Relaxed surfaces of Ti4Be3AlN7 (P3m1)

Miller indices refer to the conventional cell with roughly a = 3.0 Å, c = 17.2 Å. A slab's termination, or an adsorbate's site, needn't be the most stable one. Unless it was free, the lattice is the bulk crystal's, which may come from another functional.

A (01-13) slab (5 Al, 15 Be, 35 N and 20 Ti atoms), relaxed in r2SCAN with the first 29 atoms held:
75
Lattice="2.9751 0 0 -1.4876 18.7802 0 0 0 27.2657" pbc="T T F"
Ti 0 6.294 11.567
N 1.488 7.744 11.854
Be 0 17.753 12.046
Ti 0 9.178 12.149
N 0 13.252 12.194
N 1.488 10.706 12.401
N 1.488 18.663 12.577
N 0 16.243 12.728
Ti 1.488 1.505 12.787
Be 0 11.753 12.871
N 0 2.916 13.093
Ti 1.488 4.358 13.383
Be 1.488 16.762 13.436
Al 0 14.498 13.516
N 0 5.858 13.648
Ti 1.488 7.355 13.915
N 0 8.804 14.203
Be 0 0.033 14.395
Ti 1.488 10.239 14.497
N 1.488 14.313 14.542
N 0 11.767 14.75
N 1.488 0.944 14.926
Ti 0 2.565 15.136
N 1.488 17.304 15.076
Be 1.488 12.813 15.219
N 1.488 3.976 15.441
Ti 0 5.419 15.732
Be 0 17.823 15.784
Al 1.488 15.559 15.864
Be 0 15.825 7.629
N 1.488 16.618 7.967
N 0 14.288 8.091
N 0 0.854 8.284
Ti 0 18.269 8.294
Be 1.488 14.805 8.739
Ti 1.488 2.252 8.792
Al 0 12.674 8.82
N 0 3.766 8.909
Ti 1.488 5.192 9.335
N 0 6.671 9.414
N 1.488 12.137 9.688
Be 1.488 16.728 9.772
Ti 1.488 8.055 9.892
N 0 9.597 10.107
N 0 17.622 10.256
Be 1.488 10.576 10.388
N 1.488 15.182 10.431
Ti 0 0.471 10.453
N 1.488 1.889 10.757
Ti 0 3.31 11.045
Be 0 15.669 11.135
Al 1.488 13.409 11.158
N 1.488 4.801 11.287
N 1.488 6.914 16.017
Ti 0 8.418 16.271
N 1.488 9.835 16.542
Be 1.488 1.175 16.697
Ti 0 11.244 16.793
N 0 15.422 16.898
N 1.488 12.803 17.071
N 0 1.969 17.218
Ti 1.488 3.655 17.419
N 0 18.42 17.443
Be 0 13.917 17.536
Be 0 0.221 17.779
N 0 5.02 17.881
Ti 1.488 6.516 17.973
N 0 7.95 18.403
Al 0 16.634 18.41
Ti 1.488 9.451 18.505
N 0 10.893 18.93
Ti 1.488 12.353 18.995
N 0 13.754 19.334
N 1.488 16.336 19.334
Be 1.488 14.813 19.586

A (01-12) slab (5 Al, 15 Be, 35 N and 20 Ti atoms), relaxed in r2SCAN with the first 33 atoms held:
75
Lattice="2.9751 0 0 0 17.8746 0 0 0 28.465" pbc="T T F"
Ti 0 7.851 11.704
N 1.488 16.818 11.694
N 0 1.363 11.863
N 1.488 9.25 12.179
Al 1.488 14.985 12.246
Ti 1.488 2.943 12.284
Be 0 17.24 12.464
Ti 0 10.634 12.66
N 0 4.302 12.772
N 1.488 12.115 13.11
N 0 14.666 13.239
Ti 1.488 5.693 13.25
Be 0 1.272 13.684
N 0 7.146 13.71
Be 0 13.091 13.714
Ti 1.488 8.594 14.171
N 0 17.561 14.162
N 1.488 2.106 14.33
N 0 9.993 14.646
Al 0 15.728 14.714
Ti 0 3.686 14.751
Be 1.488 0.108 14.932
Ti 1.488 11.377 15.127
N 1.488 5.044 15.239
N 0 12.858 15.578
Ti 0 6.436 15.717
N 1.488 15.409 15.706
Be 1.488 2.015 16.151
N 1.488 7.888 16.177
Be 1.488 13.834 16.181
N 1.488 0.429 16.629
Ti 0 9.336 16.638
N 0 2.849 16.797
Ti 1.488 1.575 7.562
N 0 2.903 7.765
Ti 1.488 4.248 8.434
N 0 5.71 8.738
Be 0 17.679 8.704
Ti 1.488 7.058 9.34
N 0 16.175 9.285
N 1.488 0.654 9.412
N 0 8.515 9.627
Ti 0 2.205 9.833
Al 0 14.496 9.821
Be 1.488 16.635 9.973
N 1.488 3.592 10.321
Ti 1.488 9.836 10.282
N 1.488 13.879 10.64
N 0 11.311 10.699
Ti 0 4.956 10.808
Be 1.488 12.265 11.133
N 1.488 6.417 11.211
Be 1.488 0.557 11.251
N 1.488 10.706 17.098
Al 1.488 16.472 17.229
Be 0 0.774 17.426
Ti 1.488 4.365 17.509
Ti 0 12.07 17.532
N 0 5.82 17.752
N 1.488 13.563 18.028
Ti 1.488 7.266 18.082
N 0 16.169 18.217
Be 0 2.759 18.615
Be 0 14.6 18.634
N 0 8.604 18.699
N 1.488 3.355 19.049
Ti 1.488 10.056 18.991
N 0 1.107 19.123
Be 1.488 1.687 19.489
N 0 11.427 19.598
Ti 1.488 12.861 19.875
Al 0 17.17 19.891
N 0 14.173 20.405
Be 1.488 15.19 20.813
N 1.488 16.718 20.758

A (01-15) slab (5 Al, 15 Be, 35 N and 20 Ti atoms), relaxed in r2SCAN with the first 29 atoms held:
75
Lattice="2.9751 0 0 -1.4876 21.4222 0 0 0 25.435" pbc="T T F"
N 0 15.893 11.332
N 0 12.857 11.467
Be 1.488 16.554 11.909
N 1.488 10.419 12.228
N 1.488 7.409 12.343
Ti 0 8.873 12.316
N 1.488 4.413 12.448
Ti 0 5.931 12.381
Be 1.488 18.765 12.395
Ti 0 2.891 12.519
Be 0 11.543 12.456
Al 0 14.363 12.484
N 1.488 1.42 12.551
Ti 1.488 21.399 12.563
N 0 19.77 12.713
N 1.488 17.442 13.391
N 1.488 14.407 13.526
Be 0 18.104 13.968
N 0 11.968 14.286
Ti 1.488 7.48 14.439
N 0 8.958 14.402
Ti 1.488 10.422 14.375
N 0 5.962 14.507
Be 1.488 13.092 14.515
Al 1.488 15.912 14.542
Be 0 20.315 14.454
Ti 1.488 1.526 14.621
N 0 2.969 14.61
Ti 1.488 4.441 14.577
N 0 9.516 7.071
Be 0 8.052 7.57
N 1.488 7.118 8.04
N 1.488 4.194 8.164
N 1.488 1.278 8.279
Ti 0 5.643 8.279
N 0 19.728 8.338
Ti 0 2.747 8.395
Al 0 10.582 8.484
Ti 1.488 21.209 8.491
Be 1.488 15.804 8.575
N 0 16.801 8.604
Ti 1.488 18.353 8.599
N 1.488 11.207 9.347
N 1.488 14.439 9.373
Be 0 14.89 9.948
Ti 1.488 7.366 10.139
Ti 1.488 4.368 10.338
N 0 5.868 10.272
N 0 8.901 10.282
Al 1.488 12.802 10.305
Be 0 17.184 10.331
N 0 2.838 10.382
Ti 1.488 1.318 10.459
Be 1.488 9.998 10.496
Ti 0 19.858 10.517
N 1.488 21.296 10.488
N 1.488 18.235 10.646
N 1.488 21.372 14.667
N 0 18.96 15.454
N 0 15.905 15.646
Be 1.488 19.425 16.148
Be 0 14.384 16.246
Ti 0 11.883 16.289
N 1.488 13.436 16.271
Ti 0 9.009 16.405
Ti 0 6.029 16.506
Be 0 0.568 16.634
Ti 0 3.108 16.593
N 1.488 7.512 16.617
N 1.488 10.499 16.552
N 1.488 1.555 16.699
Al 0 17.426 16.742
N 1.488 4.561 16.751
N 1.488 20.541 17.468
Be 0 20.508 17.817
